Relaxed point defects in Al2AsP (P-4m2)

Each is one defect in a periodic cell, named by the atoms that it adds and removes. Nearby atoms may have rearranged, and its site needn't be the most stable one. Unless it was free, the lattice is the bulk crystal's, which may come from another functional.

One interstitial Mn atom (Al24As12MnP12, charge +3, atomic moments summing to 3.9 μB), relaxed in r2SCAN:
49
Lattice="-3.9431 -7.8862 -5.5773 3.9431 -7.8862 5.5773 -7.8862 3.9431 5.5773" pbc="T T T"
P -1.956 -9.873 -2.752
P -1.974 -5.914 -2.791
P -6.036 -5.91 -2.706
Al -1.98 -11.872 -1.451
Al -5.923 -7.914 -1.408
Al -1.972 -7.916 -1.418
Al -5.916 -3.883 -1.442
Al -1.983 -3.915 -1.431
As -3.929 -11.833 0
As -7.886 -7.875 0.02
As -3.947 -7.875 0.001
As -7.96 -3.884 -0.024
As -3.957 -3.93 -0.009
As -0.012 -3.947 0.003
Al -3.911 -9.858 1.412
Al -3.912 -5.899 1.408
Al -3.885 -1.969 1.428
Al 0.049 -9.831 1.469
Al -7.936 -5.907 1.452
Al -0.014 -5.922 1.458
Al 0.032 -2.002 1.487
Al -0.157 -13.802 1.614
Al -7.744 -1.956 1.598
P -1.952 -9.864 2.749
P -5.915 -5.798 2.704
P -5.911 -9.857 2.788
P -1.984 -5.922 2.794
P -5.811 -1.968 2.842
P -1.947 -1.961 2.79
Al -5.946 -11.979 3.963
Al -5.92 -7.734 3.958
Al -1.936 -7.91 4.095
Al 1.957 -7.855 4.124
Al -1.943 -3.948 4.118
Al -5.889 -3.926 4.173
Al -5.914 -0.014 4.181
As -3.984 -7.931 5.531
As -7.849 -11.799 5.585
Mn -5.922 -9.856 5.574
As -7.83 -7.929 5.573
As 0.006 -7.904 5.567
As -3.905 -3.951 5.573
As -7.873 -3.943 5.568
Al -3.994 -5.917 7.002
Al -0.019 -5.93 6.968
Al -3.972 -1.978 7.02
P -1.996 -6.029 8.288
P -5.895 -5.902 8.391
P -5.92 -1.979 8.357

One interstitial Mn atom (Al24As12MnP12, charge +1, atomic moments summing to 3.7 μB), relaxed in r2SCAN:
49
Lattice="-3.9431 -7.8862 -5.5773 3.9431 -7.8862 5.5773 -7.8862 3.9431 5.5773" pbc="T T T"
P -1.971 -9.875 -2.78
P -5.972 -5.939 -2.734
Al -1.991 -11.848 -1.45
Al -5.913 -7.927 -1.415
Al -1.968 -7.916 -1.433
Al -1.979 -3.953 -1.446
Al -5.919 -3.939 -1.43
As -0.028 -11.817 0.012
As -7.871 -7.904 0.033
As -3.939 -7.906 0.013
As 0.002 -7.899 0.009
As -3.944 -3.966 0.001
As -0.008 -3.963 0.004
As -11.813 -3.95 0.002
As -7.91 -3.942 0.01
Al -3.919 -5.93 1.434
Al -0.01 -5.931 1.449
Al -3.897 -1.998 1.436
Al 0.014 -1.995 1.449
Al -0.108 -13.775 1.519
Al -3.936 -9.881 1.451
Al 0 -9.853 1.465
Al -7.9 -5.927 1.454
Al -7.761 -2.006 1.559
P -5.913 -9.889 2.826
P -1.973 -9.876 2.796
P 1.972 -9.871 2.8
P -5.902 -5.881 2.765
P -1.973 -5.935 2.807
P 1.962 -5.928 2.794
P -9.849 -1.994 2.777
P -5.826 -2.005 2.848
P -1.949 -1.991 2.798
Al -5.908 -11.974 4.039
Al -1.964 -7.914 4.133
Al 1.968 -7.891 4.129
Al -5.958 -7.808 4.075
Al -1.964 -3.964 4.143
Al -5.894 -3.969 4.187
Al -5.901 -0.039 4.185
Mn -5.944 -9.864 5.604
As -3.954 -7.939 5.586
As 0.008 -7.92 5.578
As -3.918 -3.968 5.607
As 0.001 -3.963 5.592
Al -3.971 -5.949 7.018
Al 0.002 -5.949 6.992
Al -3.953 -1.991 7.044
P -1.971 -6.021 8.329

One interstitial Mn atom (Al24As12MnP12, charge -1, atomic moments summing to 2.7 μB), relaxed in r2SCAN:
49
Lattice="-3.9431 -7.8862 -5.5773 3.9431 -7.8862 5.5773 -7.8862 3.9431 5.5773" pbc="T T T"
P -1.974 -9.958 -2.789
P -5.938 -5.924 -2.785
Al -1.956 -7.877 -1.52
Al -5.898 -3.944 -1.462
Al -1.975 -11.855 -1.428
Al -5.897 -7.887 -1.438
Al -1.967 -3.912 -1.426
As -7.898 -3.939 -0.051
As -0.006 -11.855 0.005
As -7.874 -7.864 0.002
As -3.91 -7.876 -0.02
As -0.02 -7.887 -0.002
As -3.947 -3.935 0.008
Al -0.004 -9.864 1.423
Al -3.935 -9.841 1.422
Al -3.934 -5.92 1.435
Al 0.002 -5.915 1.431
Al -3.948 -1.968 1.45
Al -0.01 -13.818 1.487
Al -7.864 -5.9 1.483
Al -7.869 -1.966 1.495
Al -0.016 -1.983 1.475
Mn -9.838 -3.933 1.622
P -1.969 -9.854 2.786
P 1.965 -9.853 2.778
P -5.911 -9.838 2.767
P -5.888 -5.918 2.8
P -1.964 -5.911 2.787
P -5.897 -1.973 2.805
P -1.986 -1.968 2.796
P -9.852 -1.845 2.779
Al -5.915 -11.834 4.067
Al -5.917 -7.892 4.141
Al -1.978 -7.882 4.132
Al 1.953 -7.89 4.109
Al -5.938 -3.947 4.132
Al -1.983 -3.942 4.134
Al -5.908 0 4.143
As -3.941 -7.908 5.573
As 0 -7.89 5.573
As -3.954 -3.941 5.579
As -0.009 -3.945 5.581
As -7.881 0.008 5.581
Al -3.955 -5.929 7.001
Al -0.014 -5.921 7.015
Al -3.947 -1.956 7.004
P -1.985 -5.941 8.347
P -5.915 -1.978 8.361
As -3.932 -3.955 11.103

One interstitial Mn atom (Al24As12MnP12, atomic moments summing to 3.2 μB), relaxed in r2SCAN:
49
Lattice="-3.9431 -7.8862 -5.5773 3.9431 -7.8862 5.5773 -7.8862 3.9431 5.5773" pbc="T T T"
P -1.974 -9.875 -2.777
P -5.955 -5.942 -2.753
Al -1.976 -3.965 -1.453
Al -1.987 -11.846 -1.44
Al -5.915 -7.924 -1.421
Al -1.967 -7.903 -1.441
Al -5.909 -3.948 -1.437
As -0.021 -11.827 0.01
As -7.877 -7.909 0.029
As -3.942 -7.907 0.014
As -0.001 -7.899 0.012
As -11.816 -3.953 0
As -7.873 -3.978 0.005
As -3.936 -3.965 0.001
As -0.005 -3.968 0.004
Al -3.924 -5.93 1.438
Al -3.913 -1.996 1.439
Al 0.015 -1.992 1.439
Al -0.084 -13.785 1.498
Al -3.946 -9.882 1.464
Al 0 -9.863 1.458
Al -7.899 -5.934 1.455
Al -0.005 -5.931 1.452
Al -7.798 -2.024 1.506
P -5.911 -9.879 2.843
P -1.971 -9.877 2.795
P 1.969 -9.871 2.803
P -5.905 -5.887 2.776
P -1.972 -5.934 2.807
P 1.963 -5.928 2.8
P -9.856 -1.993 2.777
P -5.859 -1.997 2.826
P -1.955 -1.992 2.794
Al -5.883 -11.953 4.084
Al -1.972 -7.914 4.141
Al 1.97 -7.892 4.139
Al -5.948 -7.814 4.098
Al -1.97 -3.962 4.145
Al -5.903 -3.957 4.176
Al -5.906 -0.031 4.171
Mn -5.914 -9.888 5.604
As -3.953 -7.92 5.585
As 0.003 -7.915 5.58
As -3.929 -3.955 5.607
As -0.007 -3.962 5.595
Al -3.974 -5.94 7.016
Al -0.004 -5.946 7.005
Al -3.942 -1.985 7.056
P -1.978 -5.995 8.341

One interstitial Mn atom (Al24As12MnP12, charge +2, atomic moments summing to 4.5 μB), relaxed in r2SCAN:
49
Lattice="-3.9431 -7.8862 -5.5773 3.9431 -7.8862 5.5773 -7.8862 3.9431 5.5773" pbc="T T T"
P -1.965 -9.869 -2.779
P -6.017 -5.916 -2.712
Al -1.99 -11.848 -1.452
Al -1.976 -3.92 -1.456
Al -5.921 -7.918 -1.412
Al -1.974 -7.91 -1.442
Al -5.913 -3.901 -1.439
As -3.939 -11.826 0.012
As -7.876 -7.886 0.032
As -3.943 -7.879 0.002
As -7.919 -3.915 -0.002
As -3.941 -3.938 -0.018
As -0.012 -3.948 -0.007
Al -3.92 -9.853 1.434
Al 0.015 -9.836 1.441
Al -7.916 -5.912 1.443
Al -3.906 -5.9 1.411
Al -0.015 -5.916 1.439
Al -3.886 -1.975 1.422
Al 0.015 -1.995 1.456
Al -0.167 -13.801 1.558
Al -7.73 -1.965 1.561
P -5.903 -5.812 2.722
P -5.913 -9.858 2.825
P -1.961 -9.86 2.772
P -1.974 -5.912 2.795
P 1.957 -5.914 2.783
P -9.862 -1.973 2.754
P -5.809 -1.973 2.843
P -1.949 -1.969 2.791
Al -5.933 -11.987 4.013
Al -5.916 -7.727 4.01
Al -1.946 -7.894 4.102
Al 1.953 -7.871 4.113
Al -1.955 -3.943 4.128
Al -5.891 -3.931 4.182
Al -5.904 -0.017 4.185
As -7.881 -11.819 5.58
Mn -5.919 -9.855 5.571
As -7.868 -7.903 5.575
As -3.953 -7.91 5.558
As 0.005 -7.9 5.567
As -7.885 -3.937 5.567
As -3.909 -3.943 5.592
Al -3.98 -5.915 7.002
Al -0.012 -5.928 6.975
Al -3.968 -1.975 7.033
P -1.986 -6.018 8.305
P -5.913 -5.904 8.362
